Relaxed structures from a DFT study of B on Si's site at the Frank partial of interstitial type in Si (Fd-3m)

They can include metastable forms and reference structures, such as a clean host or a free molecule. Learned potentials proposed many of the starting structures, and made any amorphous part.

The defect in the dipole's cell (BSi623), relaxed in r2SCAN:
624
Lattice="20.0514 -20.3168 -0.0005 20.2121 20.3168 -0.0013 0 0 15.3992" pbc="T T T"
Si 25.358 -12.385 0.022
Si 18.644 -9.77 0.018
Si 14.116 -9.172 0.004
Si 20.893 -9.014 0.04
Si 14.135 -6.779 0.043
Si 25.562 6.784 0.042
Si 18.797 9.022 0.039
Si 25.58 9.177 0.003
Si 21.046 9.77 0.018
Si 14.336 12.407 0.021
Si 25.376 -10.04 0.06
Si 27.662 -9.506 0.103
Si 27.661 -7.12 0.119
Si 20.922 -6.661 0.08
Si 29.927 -6.531 0.13
Si 23.201 -5.968 0.101
Si 16.368 -5.902 0.068
Si 23.247 -3.591 0.141
Si 16.382 -3.521 0.119
Si 11.799 -2.817 0.121
Si 18.661 -2.739 0.13
Si 21.036 2.751 0.129
Si 27.904 2.826 0.118
Si 23.315 3.531 0.118
Si 16.45 3.605 0.141
Si 23.328 5.911 0.067
Si 16.493 5.982 0.101
Si 9.775 6.567 0.133
Si 18.773 6.671 0.08
Si 12.04 7.149 0.12
Si 12.037 9.533 0.103
Si 14.322 10.062 0.06
Si 29.951 -4.128 0.172
Si 25.534 -2.88 0.167
Si 18.71 -0.366 0.193
Si 20.986 0.378 0.193
Si 14.164 2.896 0.169
Si 9.756 4.167 0.178
Si 25.529 -0.459 0.278
Si 14.174 0.473 0.281
Si 11.913 -0.296 0.427
Si 27.79 0.312 0.418
Si 8.3 -1.342 1.473
Si 33.694 1.165 1.507
Si 31.399 1.345 1.466
Si 6.013 -1.137 1.598
Si 33.727 -1.099 1.641
Si 19.712 -19.144 1.737
Si 35.838 -1.934 1.723
Si 5.952 1.126 1.66
Si 3.842 1.958 1.74
Si 37.766 1.974 1.703
Si 22.083 18.351 1.73
Si 19.934 19.161 1.744
Si 17.552 -16.002 1.827
Si 6.385 -4.772 1.84
Si 8.504 -3.64 1.84
Si 31.194 3.64 1.839
Si 33.321 4.748 1.809
Si 22.128 16.009 1.833
Si 24.116 -16.058 1.87
Si 19.748 -15.208 1.851
Si 13.087 -13.236 1.856
Si 26.441 -13.246 1.946
Si 19.75 -12.877 1.896
Si 15.262 -12.245 1.882
Si 21.985 -12.144 1.919
Si 15.273 -9.885 1.924
Si 10.809 -9.583 1.892
Si 17.5 -9.024 1.946
Si 10.857 -7.202 1.89
Si 33.332 -4.714 1.888
Si 35.629 -4.236 1.867
Si 6.361 4.744 1.9
Si 28.843 7.201 1.883
Si 22.194 9.03 1.946
Si 28.888 9.582 1.89
Si 24.423 9.886 1.925
Si 17.703 12.162 1.915
Si 24.431 12.243 1.886
Si 19.94 12.884 1.896
Si 26.614 13.218 1.866
Si 13.254 13.273 1.942
Si 19.933 15.215 1.85
Si 28.741 -10.43 2.031
Si 22.009 -9.808 1.962
Si 24.285 -9.177 1.986
Si 31.001 -7.478 2.039
Si 24.309 -6.813 2.022
Si 17.519 -6.661 1.988
Si 26.59 -6.191 2.047
Si 12.978 -6.038 1.972
Si 19.781 -5.883 2.008
Si 12.967 -3.6 2.037
Si 24.471 2.749 2.049
Si 19.883 3.53 2.05
Si 26.732 3.607 2.032
Si 19.914 5.894 2.008
Si 26.719 6.043 1.97
Si 13.106 6.212 2.048
Si 22.177 6.668 1.988
Si 15.387 6.83 2.023
Si 8.694 7.505 2.042
Si 15.409 9.194 1.986
Si 17.684 9.825 1.96
Si 10.956 10.456 2.031
Si 26.63 -3.784 2.083
Si 19.814 -3.518 2.05
Si 28.908 -3.134 2.134
Si 22.102 -2.786 2.068
Si 15.227 -2.739 2.051
Si 22.128 -0.409 2.124
Si 17.57 0.422 2.126
Si 17.594 2.799 2.069
Si 10.79 3.159 2.138
Si 13.069 3.803 2.084
Si 15.303 -0.342 2.178
Si 24.396 0.354 2.175
Si 28.821 -0.697 2.422
Si 10.875 0.719 2.427
Si 8.823 -0.07 3.336
Si 30.871 0.088 3.333
Si 5.033 -1.927 3.544
Si 34.637 1.926 3.506
Si 32.543 -1.575 3.568
Si 2.877 -1.157 3.645
Si 36.795 1.173 3.638
Si 7.149 1.597 3.581
Si 20.736 -18.344 3.669
Si 36.837 -1.142 3.652
Si 2.828 1.157 3.659
Si 34.508 4.217 3.744
Si 18.924 18.355 3.674
Si 20.825 -16.002 3.772
Si 23.044 -15.262 3.797
Si 16.462 -15.237 3.761
Si 16.428 -12.914 3.806
Si 23.076 -12.947 3.842
Si 18.64 -12.104 3.825
Si 11.959 -10.25 3.814
Si 9.709 -6.549 3.805
Si 5.18 -4.218 3.754
Si 9.728 -4.156 3.789
Si 32.256 -3.862 3.816
Si 7.442 3.883 3.822
Si 29.969 4.159 3.784
Si 29.989 6.548 3.801
Si 32.129 7.697 3.787
Si 27.742 10.241 3.816
Si 21.05 12.111 3.825
Si 27.786 12.607 3.795
Si 23.263 12.919 3.807
Si 16.616 12.962 3.84
Si 23.223 15.241 3.764
Si 16.643 15.276 3.794
Si 18.861 16.013 3.772
Si 25.356 -12.387 3.872
Si 25.373 -10.043 3.909
Si 18.648 -9.762 3.868
Si 14.117 -9.175 3.852
Si 20.896 -9.01 3.89
Si 14.135 -6.781 3.892
Si 20.923 -6.658 3.93
Si 16.369 -5.903 3.917
Si 23.328 5.911 3.917
Si 18.772 6.672 3.929
Si 25.563 6.784 3.892
Si 18.796 9.023 3.888
Si 25.58 9.176 3.853
Si 21.046 9.77 3.867
Si 14.321 10.063 3.908
Si 14.335 12.408 3.868
Si 27.659 -9.51 3.953
Si 27.656 -7.126 3.969
Si 29.922 -6.542 3.98
Si 23.202 -5.967 3.951
Si 29.941 -4.142 4.025
Si 23.247 -3.591 3.991
Si 16.383 -3.522 3.969
Si 25.534 -2.88 4.018
Si 11.799 -2.818 3.971
Si 18.661 -2.739 3.979
Si 18.712 -0.366 4.043
Si 20.988 0.378 4.043
Si 21.036 2.751 3.979
Si 27.897 2.826 3.969
Si 14.164 2.896 4.019
Si 23.315 3.53 3.967
Si 16.45 3.606 3.991
Si 9.756 4.167 4.028
Si 16.493 5.983 3.951
Si 9.774 6.566 3.982
Si 12.04 7.148 3.97
Si 12.036 9.533 3.952
Si 25.523 -0.458 4.13
Si 14.173 0.473 4.13
Si 11.913 -0.297 4.276
Si 27.784 0.31 4.275
Si 8.297 -1.342 5.322
Si 31.388 1.349 5.323
Si 6.01 -1.137 5.447
Si 33.676 1.156 5.447
Si 33.736 -1.109 5.5
Si 5.941 1.126 5.508
Si 19.734 -19.145 5.6
Si 35.845 -1.942 5.583
Si 3.827 1.957 5.589
Si 37.798 1.979 5.576
Si 22.083 18.35 5.58
Si 19.935 19.16 5.596
Si 24.113 -16.06 5.72
Si 17.557 -15.996 5.683
Si 19.752 -15.205 5.703
Si 13.082 -13.22 5.717
Si 19.752 -12.874 5.747
Si 15.263 -12.239 5.736
Si 10.814 -9.592 5.74
Si 10.859 -7.209 5.738
Si 6.383 -4.772 5.69
Si 33.331 -4.725 5.746
Si 35.628 -4.243 5.716
Si 8.502 -3.639 5.689
Si 31.189 3.646 5.688
Si 6.359 4.743 5.749
Si 33.311 4.77 5.683
Si 28.843 7.203 5.737
Si 28.888 9.582 5.741
Si 24.43 12.244 5.736
Si 19.94 12.884 5.746
Si 26.614 13.218 5.716
Si 19.935 15.215 5.702
Si 22.13 16.008 5.683
Si 26.439 -13.247 5.796
Si 21.986 -12.143 5.77
Si 15.273 -9.881 5.775
Si 22.01 -9.807 5.812
Si 24.285 -9.177 5.837
Si 17.501 -9.022 5.797
Si 17.519 -6.659 5.839
Si 12.979 -6.041 5.821
Si 26.72 6.043 5.82
Si 22.177 6.668 5.838
Si 22.194 9.03 5.796
Si 15.408 9.196 5.836
Si 17.684 9.821 5.811
Si 24.422 9.886 5.774
Si 17.704 12.157 5.768
Si 13.254 13.265 5.795
Si 28.739 -10.432 5.882
Si 31 -7.481 5.891
Si 24.309 -6.813 5.873
Si 26.589 -6.192 5.898
Si 19.782 -5.882 5.858
Si 26.628 -3.785 5.934
Si 12.968 -3.601 5.886
Si 19.815 -3.518 5.9
Si 22.103 -2.785 5.919
Si 15.227 -2.74 5.901
Si 24.47 2.749 5.9
Si 17.594 2.799 5.919
Si 19.882 3.531 5.9
Si 26.73 3.606 5.885
Si 13.069 3.803 5.934
Si 19.914 5.895 5.858
Si 13.106 6.212 5.898
Si 15.387 6.831 5.872
Si 8.693 7.503 5.892
Si 10.955 10.454 5.881
Si 28.907 -3.138 5.986
Si 22.129 -0.408 5.976
Si 15.303 -0.342 6.027
Si 17.57 0.421 5.975
Si 24.397 0.354 6.03
Si 10.79 3.159 5.987
Si 28.821 -0.702 6.276
Si 10.875 0.718 6.276
Si 8.822 -0.069 7.183
Si 30.87 0.086 7.192
Si 5.031 -1.927 7.394
Si 32.544 -1.576 7.424
Si 7.148 1.597 7.425
Si 34.634 1.924 7.437
Si 20.736 -18.344 7.538
Si 2.875 -1.157 7.497
Si 36.839 -1.141 7.51
Si 2.828 1.157 7.518
Si 36.794 1.173 7.494
Si 18.926 18.355 7.527
Si 20.825 -16.001 7.625
Si 23.044 -15.262 7.648
Si 16.463 -15.235 7.615
Si 5.18 -4.217 7.605
Si 9.728 -4.157 7.636
Si 29.97 4.157 7.639
Si 34.508 4.219 7.604
Si 27.786 12.606 7.646
Si 23.223 15.241 7.615
Si 16.643 15.276 7.646
Si 18.861 16.013 7.622
Si 16.428 -12.913 7.659
Si 23.076 -12.947 7.693
Si 25.356 -12.387 7.722
Si 18.64 -12.103 7.677
Si 11.959 -10.249 7.67
Si 18.649 -9.762 7.719
Si 14.117 -9.175 7.705
Si 20.897 -9.009 7.74
Si 14.135 -6.781 7.743
Si 9.709 -6.55 7.652
Si 32.258 -3.862 7.67
Si 7.441 3.883 7.67
Si 29.99 6.547 7.654
Si 25.563 6.784 7.742
Si 32.128 7.699 7.651
Si 18.796 9.024 7.74
Si 25.58 9.176 7.702
Si 21.046 9.77 7.718
Si 27.743 10.24 7.667
Si 21.05 12.111 7.675
Si 14.335 12.408 7.723
Si 23.263 12.919 7.657
Si 16.616 12.962 7.691
Si 25.373 -10.042 7.76
Si 27.659 -9.509 7.803
Si 27.657 -7.125 7.82
Si 20.924 -6.657 7.78
Si 29.923 -6.541 7.831
Si 23.203 -5.966 7.801
Si 16.369 -5.903 7.768
Si 23.248 -3.589 7.841
Si 16.382 -3.522 7.819
Si 11.799 -2.818 7.82
Si 18.661 -2.739 7.829
Si 21.036 2.751 7.829
Si 27.899 2.824 7.819
Si 23.314 3.531 7.818
Si 16.45 3.606 7.841
Si 23.328 5.911 7.767
Si 16.493 5.983 7.8
Si 9.774 6.566 7.832
Si 18.772 6.672 7.78
Si 12.039 7.148 7.82
Si 12.036 9.532 7.803
Si 14.321 10.063 7.76
Si 29.942 -4.141 7.878
Si 25.535 -2.878 7.869
Si 18.71 -0.366 7.893
Si 20.986 0.378 7.893
Si 14.164 2.896 7.868
Si 9.755 4.166 7.878
Si 25.531 -0.456 7.983
Si 14.174 0.473 7.98
Si 11.913 -0.297 8.126
Si 27.796 0.311 8.135
Si 8.299 -1.342 9.17
Si 31.405 1.337 9.186
Si 6.011 -1.137 9.296
Si 35.843 -1.936 9.44
Si 33.733 -1.104 9.357
Si 5.95 1.126 9.358
Si 33.691 1.163 9.392
Si 3.84 1.958 9.438
Si 37.767 1.977 9.446
Si 22.081 18.351 9.431
Si 19.711 -19.144 9.462
Si 17.553 -15.998 9.538
Si 6.385 -4.772 9.539
Si 8.503 -3.64 9.537
Si 31.195 3.634 9.536
Si 22.128 16.009 9.534
Si 19.932 19.161 9.451
Si 24.116 -16.058 9.57
Si 19.749 -15.207 9.555
Si 13.086 -13.233 9.576
Si 26.441 -13.246 9.646
Si 19.751 -12.875 9.599
Si 15.262 -12.243 9.59
Si 21.986 -12.143 9.621
Si 15.274 -9.885 9.627
Si 10.81 -9.585 9.591
Si 17.5 -9.023 9.648
Si 10.857 -7.203 9.588
Si 33.332 -4.715 9.604
Si 35.63 -4.238 9.567
Si 6.361 4.744 9.599
Si 33.319 4.753 9.551
Si 28.845 7.198 9.592
Si 22.194 9.03 9.646
Si 28.889 9.579 9.593
Si 24.423 9.886 9.624
Si 17.703 12.162 9.622
Si 24.43 12.243 9.585
Si 19.939 12.885 9.596
Si 26.614 13.219 9.565
Si 13.254 13.273 9.648
Si 19.933 15.216 9.553
Si 28.74 -10.43 9.732
Si 22.011 -9.807 9.662
Si 24.287 -9.175 9.687
Si 31.002 -7.479 9.741
Si 24.312 -6.811 9.723
Si 17.519 -6.66 9.689
Si 26.593 -6.186 9.748
Si 12.978 -6.039 9.671
Si 19.781 -5.882 9.708
Si 12.967 -3.6 9.736
Si 24.47 2.75 9.75
Si 19.882 3.53 9.75
Si 26.732 3.607 9.735
Si 19.914 5.894 9.707
Si 26.719 6.043 9.67
Si 13.106 6.212 9.748
Si 22.177 6.668 9.688
Si 15.387 6.83 9.722
Si 8.694 7.504 9.742
Si 15.408 9.195 9.686
Si 17.683 9.825 9.663
Si 10.956 10.455 9.731
Si 26.635 -3.777 9.785
Si 19.814 -3.518 9.75
Si 28.916 -3.125 9.839
Si 22.103 -2.785 9.769
Si 15.227 -2.739 9.751
Si 22.127 -0.408 9.825
Si 17.57 0.422 9.825
Si 17.594 2.799 9.768
Si 10.79 3.158 9.837
Si 13.069 3.803 9.784
Si 15.303 -0.342 9.877
Si 24.394 0.354 9.878
Si 28.857 -0.684 10.143
Si 10.876 0.718 10.126
Si 8.823 -0.071 11.033
Si 30.907 0.114 11.087
Si 5.034 -1.928 11.243
Si 32.573 -1.554 11.304
Si 2.879 -1.158 11.345
Si 7.151 1.597 11.277
Si 20.75 -18.344 11.379
Si 36.84 -1.134 11.368
Si 2.838 1.156 11.362
Si 36.739 1.18 11.36
Si 18.922 18.354 11.38
Si 20.829 -16.001 11.474
Si 16.444 -15.26 11.471
Si 23.046 -15.26 11.497
Si 16.421 -12.932 11.511
Si 23.078 -12.945 11.542
Si 18.633 -12.111 11.527
Si 11.955 -10.244 11.516
Si 9.708 -6.548 11.502
Si 5.181 -4.218 11.454
Si 9.728 -4.155 11.487
Si 32.268 -3.839 11.53
Si 34.532 1.829 11.487
Si 7.443 3.884 11.521
Si 29.985 4.136 11.496
Si 34.498 4.154 11.471
Si 29.992 6.532 11.507
Si 32.122 7.706 11.497
Si 27.742 10.242 11.516
Si 21.05 12.111 11.525
Si 27.785 12.608 11.495
Si 23.263 12.919 11.506
Si 16.613 12.972 11.545
Si 23.225 15.24 11.464
Si 16.636 15.289 11.503
Si 18.859 16.013 11.474
Si 25.358 -12.385 11.572
Si 25.375 -10.04 11.609
Si 18.646 -9.768 11.569
Si 14.116 -9.173 11.554
Si 20.895 -9.012 11.59
Si 14.135 -6.78 11.593
Si 20.923 -6.659 11.63
Si 16.368 -5.903 11.618
Si 23.328 5.911 11.616
Si 18.773 6.671 11.629
Si 25.563 6.784 11.591
Si 18.797 9.023 11.589
Si 25.58 9.176 11.552
Si 21.046 9.77 11.567
Si 14.322 10.062 11.609
Si 14.335 12.407 11.571
Si 27.661 -9.506 11.653
Si 27.661 -7.12 11.669
Si 29.927 -6.533 11.68
Si 23.202 -5.966 11.651
Si 29.952 -4.131 11.727
Si 23.248 -3.59 11.69
Si 16.382 -3.521 11.669
Si 25.535 -2.876 11.718
Si 11.799 -2.817 11.67
Si 18.66 -2.739 11.679
Si 18.71 -0.366 11.742
Si 20.986 0.378 11.742
Si 21.036 2.751 11.679
Si 27.902 2.827 11.669
Si 14.164 2.896 11.718
Si 23.315 3.531 11.668
Si 16.45 3.606 11.691
Si 9.756 4.167 11.727
Si 16.493 5.982 11.65
Si 9.775 6.567 11.682
Si 12.04 7.149 11.67
Si 12.037 9.533 11.653
Si 25.527 -0.454 11.829
Si 14.174 0.473 11.83
Si 11.913 -0.296 11.976
Si 27.789 0.32 11.973
Si 8.299 -1.342 13.021
Si 6.011 -1.136 13.147
Si 31.697 1.35 13.062
Si 33.749 -0.864 13.197
Si 5.95 1.126 13.208
B 33.689 1.12 13.15
Si 19.741 -19.149 13.301
Si 35.79 -1.893 13.284
Si 3.839 1.958 13.288
Si 37.803 1.96 13.277
Si 22.088 18.347 13.28
Si 19.942 19.157 13.297
Si 24.116 -16.058 13.419
Si 17.561 -16.013 13.382
Si 19.75 -15.208 13.403
Si 13.084 -13.205 13.42
Si 19.751 -12.877 13.447
Si 15.263 -12.235 13.437
Si 10.81 -9.585 13.441
Si 10.857 -7.203 13.438
Si 6.385 -4.772 13.389
Si 33.331 -4.723 13.447
Si 35.613 -4.203 13.415
Si 8.503 -3.639 13.388
Si 31.231 3.62 13.386
Si 6.361 4.744 13.449
Si 33.311 4.795 13.383
Si 28.842 7.201 13.436
Si 28.888 9.582 13.44
Si 24.43 12.244 13.436
Si 19.94 12.884 13.446
Si 26.614 13.219 13.415
Si 19.935 15.215 13.402
Si 22.131 16.006 13.383
Si 26.441 -13.245 13.496
Si 21.986 -12.143 13.47
Si 15.275 -9.879 13.475
Si 22.011 -9.807 13.511
Si 24.287 -9.175 13.536
Si 17.501 -9.021 13.497
Si 17.52 -6.659 13.539
Si 12.978 -6.038 13.521
Si 26.719 6.043 13.52
Si 22.177 6.668 13.538
Si 22.194 9.03 13.496
Si 15.409 9.195 13.536
Si 17.684 9.823 13.511
Si 24.423 9.886 13.474
Si 17.704 12.159 13.468
Si 13.255 13.268 13.496
Si 28.741 -10.429 13.581
Si 31.002 -7.478 13.59
Si 24.312 -6.811 13.572
Si 26.593 -6.186 13.597
Si 19.781 -5.882 13.558
Si 26.636 -3.777 13.633
Si 12.967 -3.6 13.586
Si 19.815 -3.517 13.6
Si 22.103 -2.785 13.618
Si 15.227 -2.739 13.601
Si 24.471 2.75 13.6
Si 17.594 2.799 13.618
Si 19.882 3.53 13.599
Si 26.732 3.607 13.584
Si 13.07 3.803 13.634
Si 19.914 5.894 13.557
Si 13.106 6.212 13.598
Si 15.387 6.83 13.572
Si 8.694 7.505 13.592
Si 10.956 10.456 13.581
Si 28.913 -3.118 13.682
Si 22.128 -0.408 13.675
Si 15.303 -0.342 13.727
Si 17.57 0.422 13.675
Si 24.395 0.354 13.727
Si 10.791 3.159 13.687
Si 28.842 -0.674 13.96
Si 10.876 0.718 13.976
Si 8.824 -0.071 14.884
Si 30.89 0.118 14.856
Si 34.533 1.823 14.855
Si 5.035 -1.928 15.094
Si 32.56 -1.547 15.085
Si 7.152 1.597 15.128
Si 20.753 -18.344 15.228
Si 2.88 -1.158 15.196
Si 36.843 -1.133 15.196
Si 2.84 1.156 15.215
Si 36.728 1.18 15.167
Si 18.924 18.354 15.223
Si 20.829 -16.001 15.323
Si 16.439 -15.267 15.305
Si 23.046 -15.26 15.347
Si 5.182 -4.218 15.304
Si 9.728 -4.155 15.337
Si 29.986 4.145 15.324
Si 34.5 4.125 15.267
Si 29.99 6.538 15.348
Si 32.121 7.71 15.345
Si 27.785 12.608 15.345
Si 23.225 15.24 15.315
Si 16.635 15.29 15.335
Si 18.858 16.013 15.32
Si 16.419 -12.938 15.354
Si 23.078 -12.945 15.391
Si 18.631 -12.115 15.374
Si 11.955 -10.241 15.369
Si 9.708 -6.548 15.353
Si 32.266 -3.834 15.355
Si 7.443 3.884 15.371
Si 27.742 10.242 15.365
Si 21.051 12.111 15.374
Si 23.264 12.919 15.357
Si 16.613 12.972 15.386
